Relaxed structures: Fm-3m Al(110) on Fm-3m Mg2Ge(111)

8 cells of Al(110) on 5 of Mg2Ge(111), with [001] along [1-21]; the film is strained by −0.3% and −2.4% in the plane and +1.7% along its normal. The learned potential PET-MAD placed the film on the substrate, for up to three pairs of terminations. DFT then relaxed up to 6 Å on each side of the interface, with the rest of the substrate held and the rest of the film rigid, and the same atoms of each slab alone.

The interface (Al72Ge35Mg70), relaxed in r2SCAN+rVV10:
177
Lattice="0 7.7679 0 -11.2121 -3.884 0 0 0 50.4" pbc="T T F"
Mg -6.728 -1.293 6.817
Mg -8.97 2.59 6.817
Mg -4.485 2.59 6.817
Mg -0.001 2.59 6.817
Mg -2.243 6.474 6.817
Ge -8.971 0 7.519
Ge -4.486 0 7.519
Ge -0.002 0 7.519
Ge -6.729 3.884 7.519
Ge -2.244 3.884 7.519
Mg -8.969 -2.589 8.518
Mg -6.726 1.295 8.518
Mg -2.242 1.295 8.518
Mg -4.484 5.179 8.518
Mg 0.001 5.179 8.518
Mg -8.968 0 10.316
Mg -4.484 0 10.316
Mg -11.211 3.884 10.316
Mg -6.726 3.884 10.316
Mg -2.241 3.884 10.316
Ge -8.97 -2.589 11.257
Ge -6.727 1.295 11.257
Ge -2.242 1.295 11.257
Ge -4.485 5.179 11.257
Ge 0 5.179 11.257
Mg -6.727 -1.295 12.156
Mg -8.97 2.589 12.156
Mg -4.485 2.589 12.156
Mg 0 2.589 12.156
Mg -2.242 6.473 12.156
Mg -8.97 -2.589 13.987
Mg -6.727 1.295 13.987
Mg -2.242 1.295 13.987
Mg -4.485 5.179 13.987
Mg 0 5.179 13.987
Ge -6.727 -1.295 14.903
Ge -8.97 2.589 14.903
Ge -4.485 2.589 14.903
Ge 0 2.589 14.903
Ge -2.242 6.473 14.903
Mg -8.97 0 15.818
Mg -4.485 0 15.818
Mg 0 0 15.818
Mg -6.727 3.884 15.818
Mg -2.242 3.884 15.818
Mg -6.727 -1.295 17.649
Mg -8.97 2.589 17.649
Mg -4.485 2.589 17.649
Mg 0 2.589 17.649
Mg -2.242 6.473 17.649
Ge -8.97 0 18.565
Ge -4.485 0 18.565
Ge 0 0 18.565
Ge -6.727 3.884 18.565
Ge -2.242 3.884 18.565
Mg -8.97 -2.589 19.48
Mg -6.727 1.295 19.48
Mg -2.242 1.295 19.48
Mg -4.485 5.179 19.48
Mg 0 5.179 19.48
Mg -8.97 0 21.311
Mg -4.485 0 21.311
Mg 0 0 21.311
Mg -6.727 3.884 21.311
Mg -2.242 3.884 21.311
Ge -8.97 -2.589 22.227
Ge -6.727 1.295 22.227
Ge -2.242 1.295 22.227
Ge -4.485 5.179 22.227
Ge 0 5.179 22.227
Mg -6.727 -1.295 23.142
Mg -8.97 2.589 23.142
Mg -4.485 2.589 23.142
Mg 0 2.589 23.142
Mg -2.242 6.473 23.142
Mg -8.97 -2.589 24.973
Mg -6.727 1.295 24.973
Mg -2.242 1.295 24.973
Mg -4.485 5.179 24.973
Mg 0 5.179 24.973
Ge -6.723 -1.29 25.891
Ge -8.972 2.594 25.891
Ge -4.478 2.588 25.888
Ge -0.005 2.587 25.887
Ge -2.242 6.466 25.878
Mg -8.983 -0.005 26.777
Mg -4.461 0.002 26.801
Mg -0.025 0.001 26.801
Mg -6.715 3.879 26.776
Mg -2.242 3.89 26.817
Mg -6.721 -1.258 28.622
Mg -8.982 2.625 28.622
Mg -4.468 2.62 28.639
Mg -0.021 2.618 28.641
Mg -2.245 6.497 28.64
Ge -8.986 0.005 29.522
Ge -6.718 3.889 29.522
Ge -4.474 0.035 29.583
Ge -0.021 0.034 29.583
Ge -2.246 3.94 29.647
Mg -8.913 -2.583 30.495
Mg -6.794 1.301 30.497
Mg -11.119 1.364 30.512
Mg -2.248 1.373 30.497
Mg -4.588 5.245 30.518
Al -9.243 -0.333 32.203
Al -6.486 3.548 32.202
Al -3.684 -0.423 32.26
Al -0.89 3.346 32.348
Al -0.82 7.352 32.267
Al -6.433 -0.628 32.449
Al -9.272 3.257 32.45
Al -3.616 3.348 32.364
Al -10.643 -2.416 33.639
Al -5.074 1.466 33.646
Al -2.25 5.37 33.629
Al -7.931 -2.443 33.661
Al -10.729 1.422 33.66
Al -7.788 1.436 33.654
Al -2.259 1.42 33.658
Al -4.996 5.302 33.657
Al -9.271 -0.497 35.144
Al -6.457 3.386 35.146
Al -6.459 -0.528 35.181
Al -3.652 -0.503 35.161
Al -9.264 3.355 35.184
Al -3.657 3.362 35.173
Al -0.856 3.367 35.173
Al -0.858 7.262 35.159
Al -10.675 -2.458 36.565
Al -7.86 -2.464 36.572
Al -10.664 1.421 36.586
Al -7.871 1.419 36.576
Al -5.057 1.421 36.566
Al -2.26 1.42 36.592
Al -5.064 5.3 36.582
Al -2.257 5.307 36.562
Al -9.265 -0.52 38.038
Al -6.462 -0.52 38.038
Al -3.659 -0.52 38.038
Al -9.265 3.364 38.038
Al -6.462 3.364 38.038
Al -3.659 3.364 38.038
Al -0.856 3.364 38.038
Al -0.856 7.248 38.038
Al -10.664 -2.464 39.491
Al -7.861 -2.464 39.491
Al -10.664 1.42 39.491
Al -7.861 1.42 39.491
Al -5.058 1.42 39.491
Al -2.255 1.42 39.491
Al -5.058 5.304 39.491
Al -2.255 5.304 39.491
Al -9.262 -0.52 40.889
Al -6.46 -0.52 40.889
Al -3.656 -0.52 40.889
Al -9.262 3.364 40.889
Al -6.46 3.363 40.889
Al -3.656 3.364 40.889
Al -0.854 3.364 40.889
Al -0.854 7.247 40.889
Al -10.664 -2.463 42.361
Al -7.861 -2.463 42.361
Al -10.664 1.421 42.361
Al -7.861 1.421 42.361
Al -5.058 1.421 42.361
Al -2.255 1.421 42.361
Al -5.058 5.305 42.361
Al -2.255 5.305 42.361
Al -9.262 -0.52 43.721
Al -6.458 -0.52 43.721
Al -3.655 -0.52 43.721
Al -9.262 3.364 43.721
Al -6.458 3.364 43.721
Al -3.655 3.364 43.721
Al -0.853 3.364 43.721
Al -0.853 7.248 43.721

The strained slab of Fm-3m Al(110) alone (Al72), relaxed in r2SCAN+rVV10:
72
Lattice="0 7.7679 0 -11.2121 -3.884 0 0 0 25.6" pbc="T T F"
Al -9.257 -0.509 7.129
Al -6.454 -0.51 7.129
Al -3.651 -0.511 7.13
Al -9.257 3.374 7.129
Al -6.454 3.374 7.129
Al -3.651 3.374 7.129
Al -0.848 3.375 7.129
Al -0.848 7.257 7.129
Al -10.659 -2.451 8.463
Al -7.856 -2.451 8.463
Al -10.659 1.433 8.463
Al -7.856 1.433 8.463
Al -5.053 1.433 8.463
Al -2.25 1.433 8.463
Al -5.053 5.316 8.463
Al -2.25 5.317 8.464
Al -9.258 -0.509 9.946
Al -6.455 -0.51 9.946
Al -3.652 -0.509 9.946
Al -9.258 3.375 9.946
Al -6.455 3.375 9.946
Al -3.652 3.375 9.946
Al -0.849 3.375 9.946
Al -0.849 7.258 9.946
Al -10.661 -2.451 11.341
Al -7.858 -2.451 11.341
Al -10.661 1.433 11.341
Al -7.858 1.433 11.341
Al -5.055 1.433 11.341
Al -2.252 1.433 11.34
Al -5.055 5.317 11.341
Al -2.252 5.317 11.341
Al -9.261 -0.509 12.795
Al -6.457 -0.509 12.795
Al -3.655 -0.509 12.795
Al -9.261 3.375 12.795
Al -6.457 3.375 12.795
Al -3.655 3.375 12.795
Al -0.851 3.375 12.795
Al -0.851 7.259 12.795
Al -10.66 -2.452 14.249
Al -7.857 -2.452 14.249
Al -10.66 1.432 14.249
Al -7.857 1.432 14.249
Al -5.054 1.432 14.249
Al -2.251 1.432 14.249
Al -5.054 5.316 14.249
Al -2.251 5.316 14.249
Al -9.258 -0.509 15.647
Al -6.455 -0.509 15.647
Al -3.652 -0.509 15.647
Al -9.258 3.375 15.647
Al -6.455 3.375 15.647
Al -3.652 3.375 15.647
Al -0.849 3.375 15.647
Al -0.849 7.259 15.647
Al -10.659 -2.452 17.118
Al -7.856 -2.452 17.118
Al -10.659 1.432 17.118
Al -7.856 1.432 17.118
Al -5.053 1.432 17.118
Al -2.25 1.432 17.118
Al -5.053 5.316 17.118
Al -2.25 5.316 17.118
Al -9.258 -0.508 18.479
Al -6.454 -0.508 18.479
Al -3.651 -0.508 18.479
Al -9.258 3.376 18.479
Al -6.454 3.376 18.479
Al -3.651 3.376 18.479
Al -0.848 3.376 18.479
Al -0.848 7.26 18.479
